Relaxed structures: amorphous Ge40Si20Se27Te13

A learned potential made each cell by melting and quenching, and DFT then relaxed it at 0 K.

A cell of the glass, with its volume free (40 Ge, 27 Se, 20 Si and 13 Te atoms), relaxed in r2SCAN+rVV10:
100
Lattice="13.8939 0 0 0 13.8939 0 0 0 13.8939" pbc="T T T"
Si 9.271 9.971 0.104
Se 11.307 13.302 0.318
Se 6.026 4.346 0.588
Se 8.051 11.811 0.64
Ge 1.313 3.922 0.652
Se 3.216 2.495 0.862
Ge 5.003 6.514 0.922
Se 6.032 0.667 1.079
Si 2.541 0.292 1.186
Si 12.454 1.148 1.266
Te 13.763 7.709 1.533
Se 4.486 11.124 1.522
Si 9.154 2.888 1.721
Si 6.752 8.021 1.731
Se 10.631 9.201 1.67
Si 9.538 13.071 1.752
Se 8.629 6.676 2.068
Si 7.612 4.656 2.214
Si 4.495 13.289 2.315
Ge 8.016 0.907 2.404
Ge 0.899 5.555 2.619
Te 0.43 0.149 2.669
Se 11.279 2.565 2.714
Ge 3.296 6.162 2.681
Ge 1.094 9.826 2.727
Ge 5.344 9.574 3.2
Ge 3.129 8.425 3.584
Ge 9.094 9.527 3.592
Te 10.462 11.912 3.859
Se 11.338 6.277 4.105
Ge 4.09 4.535 4.366
Ge 6.534 4.481 4.385
Te 2.809 2.255 4.463
Ge 7.284 0.483 4.673
Ge 5.108 13.211 4.671
Ge 13.293 9.698 4.759
Ge 13.545 5.885 4.92
Ge 11.043 8.535 4.862
Se 7.109 6.72 5.109
Ge 5.573 10.879 5.356
Si 7.286 2.631 5.723
Ge 8.961 12.94 5.761
Ge 2.796 7.899 5.94
Ge 0.386 7.95 6.174
Se 12.808 13.709 6.169
Ge 3.902 0.727 6.342
Se 9.465 3.009 6.255
Se 1.921 11.676 6.3
Se 13.231 3.958 6.38
Si 13.54 11.499 6.436
Te 3.191 5.413 6.606
Ge 7.464 11.347 6.863
Ge 4.383 9.39 6.976
Ge 6.23 7.732 7.122
Ge 10.349 8.24 7.217
Ge 10.742 13.603 7.341
Se 9.454 6.039 7.62
Te 5.59 2.491 7.652
Ge 8.147 9.181 7.701
Ge 2.537 13.299 8.074
Ge 9.647 1.676 8.246
Si 12.957 5.097 8.342
Si 13.709 7.321 8.407
Ge 1.334 1.56 8.567
Si 12.776 10.902 8.608
Si 6.572 12.543 8.834
Ge 7.368 0.943 8.968
Se 5.698 6.307 8.96
Ge 11.91 8.75 9.046
Se 10.818 11.979 9.084
Si 10.834 5.289 9.245
Ge 4.313 9.979 9.371
Se 1.78 7.266 9.617
Ge 4.303 12.432 9.634
Se 13.291 0.555 9.874
Ge 10.428 3.09 10.045
Se 0.221 4.153 10.073
Ge 8.066 9.234 10.142
Te 3.246 1.962 10.448
Si 2.264 9.379 10.397
Ge 5.756 8.16 10.45
Te 0.603 11.299 10.481
Si 12.656 2.506 10.708
Si 10.325 8.624 10.875
Te 7.714 11.69 10.92
Se 7.05 1.651 11.251
Si 10.485 6.34 11.33
Si 8.671 3.223 11.645
Ge 4.283 13.786 11.848
Te 8.117 5.649 11.87
Se 10.91 10.235 12.381
Te 2.149 5.456 12.5
Ge 4.233 7.321 12.539
Ge 0.152 7.407 12.677
Se 2.851 9.293 12.665
Te 13.75 2.071 13.111
Te 12.002 5.607 13.162
Se 2.251 12.975 13.189
Se 9.823 2.498 13.473
Se 7.321 8.804 13.502

A cell of the glass, with its volume free (40 Ge, 27 Se, 20 Si and 13 Te atoms), relaxed in r2SCAN+rVV10:
100
Lattice="13.8131 0 0 0 13.8131 0 0 0 13.8131" pbc="T T T"
Se 0.02 10.477 0.124
Te 3.761 9.228 0.186
Si 1.461 12.375 0.465
Ge 6.433 3.405 0.573
Se 10.748 6.958 0.748
Se 5.211 12.732 0.667
Ge 9.35 11.09 0.848
Si 9.544 4.972 1.15
Ge 1.552 7.011 1.177
Ge 7.07 7.441 1.359
Te 0.791 4.309 1.546
Ge 9.188 8.691 1.627
Se 11.19 3.536 1.795
Ge 3.358 4.518 2.066
Ge 13.542 8.64 2.162
Se 2.028 13.148 2.542
Se 7.856 5.421 2.647
Te 8.114 1.192 2.688
Se 4.313 2.394 2.665
Si 4.19 12.235 2.686
Ge 3.776 9.856 2.764
Te 11.102 11.412 3.086
Ge 5.384 8.006 3.162
Si 1.557 9.367 3.624
Se 7.489 11.399 3.607
Ge 10.297 2.366 3.679
Ge 3.929 6.157 3.819
Se 12.566 6.18 3.879
Ge 10.136 9.047 3.852
Te 12.316 0.764 4.441
Si 5.734 12.611 4.504
Ge 12.422 8.506 4.639
Si 6.746 0.957 4.835
Si 2.146 7.448 4.816
Se 1.011 11.267 4.927
Ge 4.933 2.576 4.992
Se 1.217 3.8 4.954
Ge 9.559 5.844 5.134
Si 8.215 9.756 5.074
Ge 6.504 8.2 5.347
Ge 10.236 13.032 5.282
Si 0.45 5.927 5.379
Ge 5.086 4.967 5.678
Ge 9.538 3.333 5.818
Ge 7.259 6.034 6.23
Te 3.36 0.98 6.32
Ge 8.632 1.066 6.341
Se 5.045 11.76 6.525
Si 3.093 8.088 6.827
Si 5.023 9.436 6.787
Ge 1.292 2.434 6.952
Si 0.528 10.708 7.072
Ge 12.898 1.005 7.194
Se 8.733 10.434 7.179
Se 11.55 3.173 7.318
Te 11.058 7.134 7.427
Si 13.56 6.667 7.52
Ge 3.784 5.932 7.562
Ge 11.129 12.858 7.619
Si 1.098 8.616 7.87
Se 12.268 10.774 7.974
Se 1.887 12.304 8.091
Ge 2.104 4.302 8.324
Se 6.414 2.894 8.426
Si 8.37 1.664 8.704
Ge 7.77 6.259 8.687
Ge 7.897 8.753 8.728
Se 5.538 9.306 9.041
Si 10.228 3.137 9.29
Se 0.113 5.289 9.322
Ge 10.055 5.629 9.506
Ge 9.865 12.228 9.696
Ge 4.055 6.295 9.975
Se 13.591 1.582 10.061
Te 7.672 13.505 10.093
Si 1.607 11.779 10.279
Te 0.804 9.301 10.351
Si 5.727 3.539 10.542
Se 3.342 3.871 10.466
Ge 9.06 10.011 10.534
Ge 6.342 5.908 10.739
Si 11.681 2.5 11.107
Se 3.727 12.095 11.11
Ge 13.726 13.28 11.252
Se 11.093 8.987 11.413
Ge 2.894 7.94 11.528
Ge 11.388 12.676 11.593
Ge 9.897 6.684 12.062
Te 5.781 1.791 12.265
Se 12.247 4.37 12.287
Te 7.197 9.989 12.372
Ge 0.941 4.188 12.596
Se 0.901 6.786 12.593
Ge 7.475 7.302 12.597
Te 10.595 0.979 12.819
Se 8.554 4.252 13.056
Ge 11.373 10.798 13.192
Se 0.682 0.44 13.317
Si 3.5 11.661 13.36
Te 4.572 5.379 13.759

A cell of the glass, with its volume free (40 Ge, 27 Se, 20 Si and 13 Te atoms), relaxed in r2SCAN+rVV10:
100
Lattice="13.8864 0 0 0 13.8864 0 0 0 13.8864" pbc="T T T"
Ge 11.492 12.528 0.002
Ge 1.32 10.971 0.229
Ge 0.51 1.406 0.451
Si 9.895 2.435 0.671
Se 3.355 7.829 0.928
Ge 7.202 11.874 1.015
Ge 6.996 0.42 1.078
Ge 4.656 1.199 1.141
Ge 11.261 10.17 1.324
Se 10.812 0.482 1.605
Ge 5.017 10.99 1.687
Se 0.072 5.159 1.923
Te 7.387 6.699 1.867
Ge 3.769 13.083 2.341
Ge 8.811 3.764 2.385
Se 8.954 11.349 2.64
Ge 5.04 7.505 2.716
Se 1.242 12.913 2.741
Se 5.219 2.815 2.809
Si 7.37 1.878 2.998
Te 11.161 7.566 2.971
Ge 0.752 1.552 3.146
Ge 2.013 4.238 3.206
Ge 12.143 1.079 3.605
Si 5.487 9.683 3.612
Si 8.771 7.559 3.842
Te 0.717 9.482 3.786
Te 10.797 3.364 4.143
Ge 3.369 6.275 4.054
Ge 7.833 9.766 4.111
Se 4.548 13.548 4.507
Ge 12.009 9.466 4.831
Si 1.155 11.811 4.816
Se 11.389 13.029 4.87
Te 7.818 0.779 5.218
Si 2.514 8.235 5.201
Te 0.397 4.926 5.312
Ge 11.347 5.94 5.629
Ge 4.348 9.705 5.7
Se 8.764 6.516 5.827
Ge 3.378 11.915 5.777
Se 0.486 1.088 5.979
Si 13.348 12.934 6.011
Te 4.869 5.693 6.139
Ge 8.909 3.014 6.212
Se 7.871 10.697 6.385
Te 12.618 8.089 7.119
Ge 2.736 1.385 7.251
Ge 1.446 7.785 7.294
Ge 6.157 8.913 7.358
Se 11.163 2.342 7.517
Ge 1.45 3.843 7.501
Ge 9.859 9.613 7.633
Ge 2.861 5.789 7.846
Ge 11.403 4.821 7.91
Se 3.552 12.924 7.856
Se 13.044 12.423 8.197
Se 5.762 2.741 8.451
Se 7.942 13.588 8.761
Te 1.568 9.833 8.853
Si 10.99 11.482 8.874
Ge 13.564 4.54 9.083
Te 5.315 10.678 9.366
Se 8.074 6.599 9.708
Te 1.502 0.848 9.769
Si 11.198 1.742 9.756
Si 10.086 5.472 9.835
Si 8.842 8.795 9.769
Si 6.704 1.222 9.898
Ge 10.077 13.473 9.931
Se 3.874 5.946 10.046
Ge 4.717 3.745 10.375
Ge 13.416 2.501 10.472
Se 13.546 6.693 10.475
Ge 3.445 8.876 10.477
Se 12.079 10.486 10.718
Ge 9.941 3.389 10.974
Se 5.094 0.051 11.066
Ge 7.104 9.9 11.082
Ge 3.455 1.804 11.275
Si 10.593 8.886 11.331
Si 11.399 6.684 11.372
Si 7.799 2.509 11.497
Se 6.286 4.074 12.181
Se 3.115 10.727 12.273
Ge 9.648 13.15 12.321
Ge 1.325 7.218 12.404
Se 6.01 8.333 12.586
Ge 13.497 3.159 12.829
Si 8.251 11.239 12.779
Te 13.88 13.115 12.793
Si 11.174 3.674 13.04
Si 8.447 1.156 13.246
Se 9.556 9.344 13.435
Se 11.065 5.939 13.512
Ge 2.824 2.039 13.62
Si 0.883 5.088 13.655
Te 13.52 8.928 13.7
Se 3.098 4.409 13.837
Si 4.434 9.525 13.752

A cell of the glass, with its volume free (40 Ge, 27 Se, 20 Si and 13 Te atoms), relaxed in r2SCAN+rVV10:
100
Lattice="13.8814 0 0 0 13.8814 0 0 0 13.8814" pbc="T T T"
Te 11.501 4.699 0.083
Ge 0.202 9.505 0.096
Ge 1.614 6.252 0.157
Ge 4.324 3.57 0.479
Te 0.794 1.447 0.624
Ge 10.201 9.815 0.655
Si 4.174 13.261 0.762
Ge 6.546 12.641 0.893
Si 11.277 0.784 1.086
Te 4.127 6.993 1.102
Ge 7.952 9.001 1.205
Ge 13.447 11.582 1.283
Si 7.447 0.87 1.511
Se 8.207 4.991 1.751
Si 2.374 2.95 1.866
Se 1.158 4.872 2.43
Si 11.543 10.64 2.406
Ge 9.504 0.36 2.548
Ge 12.892 1.753 2.526
Ge 12.556 4.3 2.495
Te 1.149 8.475 2.465
Si 6.988 10.821 2.494
Ge 7.967 7.101 2.803
Se 6.157 2.08 2.942
Ge 4.576 10.623 2.884
Si 3.203 13.555 2.908
Ge 1.1 12.307 3.163
Ge 12.609 8.815 3.547
Ge 7.993 3.458 3.582
Si 10.186 12.171 3.579
Se 2.79 1.791 3.832
Ge 11.791 6.504 3.816
Se 9.814 2.079 4.208
Ge 13.493 0.084 4.324
Se 4.755 12.699 4.314
Se 9.685 7.52 4.403
Se 8.31 11.129 4.389
Ge 6.467 6.676 4.832
Ge 2.495 7.451 4.794
Ge 3.693 9.559 4.959
Te 4.112 5.349 5.143
Si 1.582 10.819 5.071
Se 11.431 13.063 5.286
Se 7.796 4.758 5.612
Si 13.591 9.458 5.632
Se 12.592 3.593 5.982
Ge 12.516 5.924 6.088
Ge 0.607 7.345 6.348
Si 0.469 0.235 6.616
Se 6.322 1.606 6.815
Te 7.144 8.24 6.797
Si 1.677 12.103 7.055
Se 1.883 1.952 7.23
Ge 4.688 9.027 7.195
Ge 6.325 3.889 7.639
Te 12.293 10.312 7.635
Se 7.144 12.051 7.788
Se 3.61 12.994 7.849
Ge 3.897 4.89 7.89
Te 10.942 6.448 8.031
Se 12.599 0.643 8.066
Ge 11.365 3.733 8.194
Ge 5.012 11.126 8.411
Ge 1.493 7.953 8.538
Si 6.943 0.307 8.574
Ge 0.863 10.408 8.567
Ge 3.865 7.327 8.832
Si 0.383 2 8.945
Se 7.975 4.254 9.258
Se 13.695 4.112 9.447
Se 8.975 0.707 9.558
Ge 8.838 9.702 9.816
Ge 6.868 6.398 9.913
Se 5.635 0.638 10.434
Te 13.743 7.373 10.483
Ge 4.763 10.716 10.805
Se 10.69 11.004 10.822
Se 0.95 11.118 10.896
Se 1.061 1.1 10.952
Ge 3.906 8.417 11.105
Ge 12.658 13.627 11.092
Se 11.3 1.902 11.301
Si 7.694 0.412 11.439
Ge 3.115 12.54 11.376
Te 8.978 7.338 11.483
Ge 7.088 10.481 11.503
Se 5.852 5.193 11.836
Ge 1.503 8.839 11.871
Ge 13.865 3.194 12.095
Te 2.546 4.368 12.367
Si 5.212 7.168 12.721
Si 7.875 12.348 12.758
Si 7.156 8.506 12.886
Si 10.149 11.664 12.951
Te 7.995 2.366 13.237
Se 4.228 1.212 13.306
Si 10.637 2.365 13.407
Te 11.923 8.172 13.469
Ge 12.166 12.967 13.538
Se 2.912 11.619 13.709

A cell of the glass, with its volume free (40 Ge, 27 Se, 20 Si and 13 Te atoms), relaxed in r2SCAN+rVV10:
100
Lattice="13.8966 0 0 0 13.8966 0 0 0 13.8966" pbc="T T T"
Si 6.565 0.736 0.42
Si 7.472 7.692 0.565
Se 12.636 1.193 0.666
Te 11.495 4.839 0.801
Ge 3.279 11.487 0.889
Ge 10.574 13.685 1.097
Ge 3.859 2.912 1.181
Se 5.805 9.093 1.236
Si 7.718 4.053 1.404
Si 0.139 13.431 1.396
Se 9.24 8.956 1.526
Se 6.872 12.719 1.52
Te 13.112 8.183 1.71
Se 6.716 6.021 2.005
Se 6.207 2.37 2.146
Te 2.179 0.488 2.538
Ge 9.819 3.849 2.518
Ge 0.982 4.383 2.576
Se 10.955 11.837 2.742
Ge 10.225 1.507 3.033
Ge 10.873 7.746 3.045
Se 3.452 4.652 3.088
Te 2.717 8.691 3.286
Si 12.937 12.75 3.329
Ge 2.7 11.407 3.714
Ge 0.632 2.262 3.852
Ge 0.34 7.972 4.045
Ge 12.391 1.063 4.095
Ge 10.091 5.626 4.224
Ge 0.364 5.636 4.672
Se 8.602 1.517 4.772
Te 7.128 8.587 4.773
Se 10.883 9.229 4.984
Ge 0.407 11.667 4.961
Ge 4.146 7.204 5.165
Si 13.14 9.601 5.336
Ge 3.637 3.886 5.463
Te 3.817 0.522 5.731
Ge 8.071 6.229 5.653
Ge 12.028 5.265 5.795
Ge 1.305 1.531 6.154
Ge 3.535 11.595 6.192
Ge 5.996 4.731 6.302
Se 2.21 5.795 6.287
Ge 11.737 0.763 6.424
Ge 9.393 13.666 6.361
Se 6.094 11.702 6.79
Ge 0.009 13.435 6.798
Si 6.164 9.322 6.998
Se 3.957 8.805 7.102
Ge 12.018 3.124 7.17
Ge 11.631 7.076 7.489
Ge 9.13 6.985 7.747
Te 13.282 9.124 7.758
Ge 6.643 2.757 7.87
Ge 4.906 0.972 8.069
Si 8.639 1.377 8.095
Te 0.52 3.072 8.205
Se 9.175 10.632 8.181
Se 5.406 5.996 8.357
Si 7.815 8.815 8.603
Ge 10.223 3.084 8.916
Si 5.853 12.842 8.929
Se 2.533 11.366 8.992
Ge 1.371 13.494 9.077
Ge 8.979 5.175 9.343
Se 12.325 5.722 9.395
Se 3.056 1.33 9.505
Si 6.686 4.502 9.529
Se 1.96 7.051 9.928
Te 7.831 13.854 10.068
Si 4.331 11.68 10.421
Ge 9.82 10.539 10.464
Si 13.721 6.954 10.657
Se 4.674 9.393 10.829
Si 6.944 8.936 10.859
Se 11.241 12.391 10.867
Se 13.01 9.056 11.049
Te 11.405 2.528 11.199
Si 9.716 6.325 11.314
Ge 10.71 8.498 11.543
Se 2.939 3.778 11.649
Se 7.808 10.834 11.816
Te 1.01 13.883 11.823
Ge 6.467 4.855 11.877
Si 2.133 5.856 11.883
Si 7.593 7.012 12.175
Si 10.308 4.395 12.529
Se 13.851 5.722 12.546
Ge 3.477 12.845 12.591
Se 4.934 0.985 12.734
Si 8.164 3.656 13.058
Se 8.485 1.382 13.241
Ge 11.39 11.865 13.241
Ge 4.53 4.59 13.322
Te 1.534 10.054 13.395
Si 13.89 12.081 13.397
Te 3.503 6.975 13.614
Ge 11.156 9.374 13.803
Ge 5.69 11.118 13.808

A cell of the glass, with its volume free (40 Ge, 27 Se, 20 Si and 13 Te atoms), relaxed in r2SCAN+rVV10:
100
Lattice="14.0509 0 0 0 14.0509 0 0 0 14.0509" pbc="T T T"
Se 4.006 7.888 0.02
Se 8.512 1.236 0.382
Ge 2.436 9.651 0.82
Te 10.312 11.888 0.899
Si 6.536 0.439 1.275
Se 2.652 4.624 1.351
Se 12.06 1.438 1.494
Si 7.135 3.942 1.524
Si 4.066 11.476 1.489
Se 1.756 0.925 1.558
Se 5.413 2.384 1.706
Ge 12.852 5.242 1.867
Se 12.401 9.116 1.929
Ge 10.381 5.676 2.022
Se 7.221 9.306 2.068
Se 6.013 5.815 2.236
Ge 9.913 1.279 2.461
Si 1.715 2.974 2.619
Ge 9.184 3.64 2.838
Si 13.644 7.345 2.793
Si 5.946 11.056 2.838
Te 2.008 8.116 3.063
Ge 9.507 12.93 3.161
Ge 7.076 13.175 3.206
Ge 3.008 12.513 3.395
Se 13.749 3.631 3.453
Se 0.75 11.945 3.773
Ge 11.258 9.644 3.986
Si 7.859 8.401 4.102
Se 9.98 7.551 4.201
Ge 6.89 6.151 4.391
Se 2.942 2.736 4.541
Ge 3.679 0.451 4.769
Te 4.405 10.339 4.759
Si 8.33 4.213 5
Ge 6.149 0.431 5.145
Te 13.327 6.64 5.204
Ge 1.284 9.967 5.172
Ge 10.149 11.567 5.161
Ge 12.962 9.184 5.645
Si 8.223 10.069 5.683
Se 4.945 6.156 5.795
Si 7.368 2.362 6.142
Se 9.931 4.786 6.589
Ge 6.14 10.844 6.681
Si 2.604 13.972 6.866
Se 9.216 1.139 7.1
Te 0.67 1.53 7.153
Ge 6.144 13.201 7.225
Se 2.129 11.749 7.284
Ge 9.261 8.661 7.368
Si 6.31 5.762 7.549
Se 12.413 12.739 7.525
Si 8.608 6.369 7.648
Si 11.67 8.977 7.65
Se 6.503 3.438 8.123
Ge 4.347 0.28 8.425
Te 2.649 7.445 8.568
Ge 8.062 13.584 8.665
Te 12.978 7.117 8.77
Ge 5.871 9.68 8.779
Si 11.55 11.013 8.796
Ge 10.505 2.521 8.926
Si 13.801 13.98 8.864
Ge 4.193 2.723 9.049
Ge 5.229 7.321 9.029
Ge 8.21 9.594 9.421
Si 9.393 11.67 9.499
Ge 1.418 12.444 9.493
Se 9.09 5.948 9.871
Ge 3.606 12.983 10.313
Se 12.844 1.032 10.566
Ge 4.444 10.642 10.561
Ge 2.598 8.911 10.718
Ge 0.733 10.522 10.77
Se 9.172 2.281 10.871
Se 12.393 10.461 10.913
Ge 7.542 0.491 10.971
Si 8.086 7.743 10.955
Ge 11.944 7.398 11.24
Se 5.903 7.128 11.333
Te 5.395 2.181 11.501
Se 2.784 5.156 11.646
Se 10.031 12.182 11.618
Te 11.843 4.589 11.843
Ge 3.679 0.298 12.334
Si 2.529 7.279 12.493
Te 6.043 10.941 12.635
Ge 13.642 14.002 12.67
Ge 8.168 12.825 13.029
Te 9.26 8.009 13.144
Te 1.004 11.723 13.098
Ge 1.578 1.411 13.235
Te 0.072 7.592 13.221
Ge 1.601 3.959 13.362
Se 7.461 4.502 13.381
Ge 11.253 0.208 13.627
Si 13.547 5.1 13.597
Ge 9.693 5.417 13.688
Ge 4.993 13.057 13.981
